Relaxed structures: BaNbP2O8

A uniaxial stress strained BaNbP2O8 along [100]. Positive strain is tensile. Indices refer to the conventional cell of the ordered crystal (C2/m). The atoms and the rest of the lattice relaxed, so that the only stress is the imposed one.

BaNbP2O8 (C2/m), relaxed in r2SCAN+rVV10:
{"group": "C2/m", "cell": {"a": 8.279, "b": 5.326, "c": 7.798, "beta": 95.23}, "sites": [["Ba", "2a", 0, 0, 0], ["Nb", "2c", 0, 0, 0.5], ["O", "4i", 0.1877, 0.5, 0.1072], ["O", "4i", 0.2344, 0, 0.566], ["O", "8j", 0.0254, 0.2623, 0.308], ["P", "4i", 0.1287, 0.5, 0.2848]]}

BaNbP2O8 (C2/m), +0.75% uniaxial strain along [100], relaxed in r2SCAN:
{"group": "C2/m", "cell": {"a": 8.481, "b": 5.309, "c": 7.855, "beta": 94.64}, "sites": [["Ba", "2a", 0, 0, 0], ["Nb", "2c", 0, 0, 0.5], ["O", "4i", 0.1887, 0.5, 0.1039], ["O", "4i", 0.2255, 0, 0.5765], ["O", "8j", 0.036, 0.2616, 0.31], ["P", "4i", 0.1355, 0.5, 0.2827]]}

BaNbP2O8 (C2/m), +0.75% uniaxial strain along [100], relaxed in PBEsol:
{"group": "C2/m", "cell": {"a": 8.474, "b": 5.315, "c": 7.753, "beta": 93.96}, "sites": [["Ba", "2a", 0, 0, 0], ["Nb", "2c", 0, 0, 0.5], ["O", "4i", 0.1904, 0.5, 0.0997], ["O", "4i", 0.2264, 0, 0.5742], ["O", "8j", 0.0349, 0.2609, 0.3099], ["P", "4i", 0.1364, 0.5, 0.2821]]}

BaNbP2O8 (C2/m), +0.75% uniaxial strain along [100], relaxed in r2SCAN+rVV10:
{"group": "C2/m", "cell": {"a": 8.341, "b": 5.317, "c": 7.795, "beta": 95.11}, "sites": [["Ba", "2a", 0, 0, 0], ["Nb", "2c", 0, 0, 0.5], ["O", "4i", 0.1881, 0.5, 0.1059], ["O", "4i", 0.2322, 0, 0.5682], ["O", "8j", 0.0281, 0.2621, 0.3083], ["P", "4i", 0.1307, 0.5, 0.2841]]}

BaNbP2O8 (C2/m), +0.75% uniaxial strain along [100], relaxed in HSE06:
{"group": "C2/m", "cell": {"a": 8.598, "b": 5.28, "c": 7.868, "beta": 94.0}, "sites": [["Ba", "2a", 0, 0, 0], ["Nb", "2c", 0, 0, 0.5], ["O", "4i", 0.1888, 0.5, 0.1006], ["O", "4i", 0.2176, 0, 0.586], ["O", "8j", 0.0444, 0.2606, 0.3127], ["P", "4i", 0.141, 0.5, 0.281]]}

BaNbP2O8 (C2/m), +1.5% uniaxial strain along [100], relaxed in r2SCAN:
{"group": "C2/m", "cell": {"a": 8.544, "b": 5.3, "c": 7.848, "beta": 94.57}, "sites": [["Ba", "2a", 0, 0, 0], ["Nb", "2c", 0, 0, 0.5], ["O", "4i", 0.1886, 0.5, 0.1024], ["O", "4i", 0.2232, 0, 0.579], ["O", "8j", 0.0386, 0.2614, 0.3105], ["P", "4i", 0.1373, 0.5, 0.2819]]}

BaNbP2O8 (C2/m), +1.5% uniaxial strain along [100], relaxed in PBEsol:
{"group": "C2/m", "cell": {"a": 8.537, "b": 5.306, "c": 7.745, "beta": 93.87}, "sites": [["Ba", "2a", 0, 0, 0], ["Nb", "2c", 0, 0, 0.5], ["O", "4i", 0.1902, 0.5, 0.098], ["O", "4i", 0.2241, 0, 0.577], ["O", "8j", 0.0374, 0.2608, 0.3104], ["P", "4i", 0.1382, 0.5, 0.2813]]}

BaNbP2O8 (C2/m), +1.5% uniaxial strain along [100], relaxed in r2SCAN+rVV10:
{"group": "C2/m", "cell": {"a": 8.403, "b": 5.306, "c": 7.794, "beta": 95.01}, "sites": [["Ba", "2a", 0, 0, 0], ["Nb", "2c", 0, 0, 0.5], ["O", "4i", 0.1882, 0.5, 0.1044], ["O", "4i", 0.23, 0, 0.5708], ["O", "8j", 0.0308, 0.262, 0.3086], ["P", "4i", 0.1326, 0.5, 0.2833]]}

BaNbP2O8 (C2/m), +1.5% uniaxial strain along [100], relaxed in HSE06:
{"group": "C2/m", "cell": {"a": 8.662, "b": 5.27, "c": 7.858, "beta": 93.98}, "sites": [["Ba", "2a", 0, 0, 0], ["Nb", "2c", 0, 0, 0.5], ["O", "4i", 0.1882, 0.5, 0.0989], ["O", "4i", 0.2154, 0, 0.5888], ["O", "8j", 0.0469, 0.2605, 0.3132], ["P", "4i", 0.1426, 0.5, 0.2802]]}

BaNbP2O8 (C2/m), +2.25% uniaxial strain along [100], relaxed in r2SCAN:
{"group": "C2/m", "cell": {"a": 8.607, "b": 5.291, "c": 7.84, "beta": 94.48}, "sites": [["Ba", "2a", 0, 0, 0], ["Nb", "2c", 0, 0, 0.5], ["O", "4i", 0.1883, 0.5, 0.1005], ["O", "4i", 0.2208, 0, 0.5821], ["O", "8j", 0.0413, 0.2612, 0.311], ["P", "4i", 0.1391, 0.5, 0.281]]}

BaNbP2O8 (C2/m), +2.25% uniaxial strain along [100], relaxed in PBEsol:
{"group": "C2/m", "cell": {"a": 8.6, "b": 5.299, "c": 7.734, "beta": 93.72}, "sites": [["Ba", "2a", 0, 0, 0], ["Nb", "2c", 0, 0, 0.5], ["O", "4i", 0.1896, 0.5, 0.0956], ["O", "4i", 0.2214, 0, 0.5809], ["O", "8j", 0.0402, 0.2607, 0.311], ["P", "4i", 0.14, 0.5, 0.2801]]}

BaNbP2O8 (C2/m), +2.25% uniaxial strain along [100], relaxed in r2SCAN+rVV10:
{"group": "C2/m", "cell": {"a": 8.465, "b": 5.296, "c": 7.791, "beta": 94.9}, "sites": [["Ba", "2a", 0, 0, 0], ["Nb", "2c", 0, 0, 0.5], ["O", "4i", 0.1883, 0.5, 0.1029], ["O", "4i", 0.2277, 0, 0.5735], ["O", "8j", 0.0334, 0.2618, 0.309], ["P", "4i", 0.1344, 0.5, 0.2825]]}

BaNbP2O8 (C2/m), +2.25% uniaxial strain along [100], relaxed in HSE06:
{"group": "C2/m", "cell": {"a": 8.726, "b": 5.259, "c": 7.847, "beta": 93.97}, "sites": [["Ba", "2a", 0, 0, 0], ["Nb", "2c", 0, 0, 0.5], ["O", "4i", 0.1873, 0.5, 0.0971], ["O", "4i", 0.2132, 0, 0.5918], ["O", "8j", 0.0494, 0.2603, 0.3138], ["P", "4i", 0.1441, 0.5, 0.2794]]}

BaNbP2O8 (C2/m), +2.25% uniaxial strain along [100], other dimensions held, relaxed in r2SCAN:
{"group": "C2/m", "cell": {"a": 8.608, "b": 5.32, "c": 7.858, "beta": 94.81}, "sites": [["Ba", "2a", 0, 0, 0], ["Nb", "2c", 0, 0, 0.5], ["O", "4i", 0.1867, 0.5, 0.1017], ["O", "4i", 0.2211, 0, 0.5816], ["O", "8j", 0.0405, 0.2619, 0.3117], ["P", "4i", 0.1378, 0.5, 0.2818]]}

BaNbP2O8 (C2/m), +2.25% uniaxial strain along [100], other dimensions held, relaxed in PBEsol:
{"group": "C2/m", "cell": {"a": 8.6, "b": 5.324, "c": 7.76, "beta": 94.16}, "sites": [["Ba", "2a", 0, 0, 0], ["Nb", "2c", 0, 0, 0.5], ["O", "4i", 0.1879, 0.5, 0.0973], ["O", "4i", 0.2219, 0, 0.5801], ["O", "8j", 0.0394, 0.2611, 0.3116], ["P", "4i", 0.1386, 0.5, 0.281]]}

BaNbP2O8 (C2/m), +2.25% uniaxial strain along [100], other dimensions held, relaxed in r2SCAN+rVV10:
{"group": "C2/m", "cell": {"a": 8.465, "b": 5.326, "c": 7.799, "beta": 95.32}, "sites": [["Ba", "2a", 0, 0, 0], ["Nb", "2c", 0, 0, 0.5], ["O", "4i", 0.1868, 0.5, 0.104], ["O", "4i", 0.2281, 0, 0.5726], ["O", "8j", 0.0325, 0.2625, 0.3095], ["P", "4i", 0.133, 0.5, 0.2833]]}

BaNbP2O8 (C2/m), +2.25% uniaxial strain along [100], other dimensions held, relaxed in HSE06:
{"group": "C2/m", "cell": {"a": 8.726, "b": 5.291, "c": 7.877, "beta": 94.13}, "sites": [["Ba", "2a", 0, 0, 0], ["Nb", "2c", 0, 0, 0.5], ["O", "4i", 0.1865, 0.5, 0.0989], ["O", "4i", 0.2134, 0, 0.5912], ["O", "8j", 0.0489, 0.261, 0.3149], ["P", "4i", 0.1433, 0.5, 0.2806]]}
